Relaxed structures: R-3m Sb2Te2Se(0001) on R-3m Bi2GeTe4(0001)

1 cell of Sb2Te2Se(0001) on 1 of Bi2GeTe4(0001), with [11-20] along [1-210]; the film is strained by +3.2% and +3.2% in the plane and −3.5% along its normal. The learned potential PET-MAD placed the film on the substrate, for up to three pairs of terminations. DFT then relaxed up to 6 Å on each side of the interface, with the rest of the substrate held and the rest of the film rigid, and the same atoms of each slab alone.

The interface (4 Bi, 2 Ge, 6 Sb, 3 Se and 14 Te atoms), relaxed in r2SCAN+rVV10:
29
Lattice="4.3326 0 0 -2.1663 3.7521 0 0 0 69.12" pbc="T T F"
Te 2.169 1.252 7.312
Bi 0.006 0.002 9.055
Te 0.002 2.503 11.162
Ge 2.166 1.251 12.8
Te 0 0 14.447
Bi 0 2.501 16.539
Te 2.166 1.251 18.285
Te 0 0 21.406
Bi 0 2.501 23.152
Te 2.166 1.251 25.245
Ge 0 0 26.892
Te 0.006 2.497 28.546
Bi 2.16 1.252 30.638
Te -2.159 3.747 32.387
Te -0.007 2.509 35.392
Sb 2.169 1.254 37.076
Se -0.001 0.005 38.8
Sb 0.006 2.501 40.529
Te 2.172 1.251 42.204
Te 0.007 0.001 45.198
Sb 0.006 2.502 46.877
Se 2.173 1.251 48.592
Sb 0.006 0 50.312
Te 0.006 2.502 51.988
Te 2.173 1.251 54.982
Sb 0.006 0 56.66
Se 0.013 2.505 58.388
Sb 2.175 1.251 60.125
Te -2.155 3.751 61.787

The strained slab of R-3m Sb2Te2Se(0001) alone (6 Sb, 3 Se and 6 Te atoms), relaxed in r2SCAN+rVV10:
15
Lattice="4.3326 0 0 -2.1663 3.7521 0 0 0 40.32" pbc="T T F"
Te -0.01 2.509 6.961
Sb 2.177 1.247 8.639
Se 4.323 0.007 10.364
Sb 0 2.499 12.096
Te 2.167 1.249 13.772
Te -2.165 3.751 16.766
Sb 0.001 2.5 18.445
Se 2.168 1.249 20.159
Sb 2.167 3.75 21.88
Te 0.001 2.5 23.555
Te 2.167 1.25 26.549
Sb -2.166 3.751 28.228
Se 0.008 2.503 29.956
Sb 2.169 1.249 31.692
Te -2.161 3.749 33.355
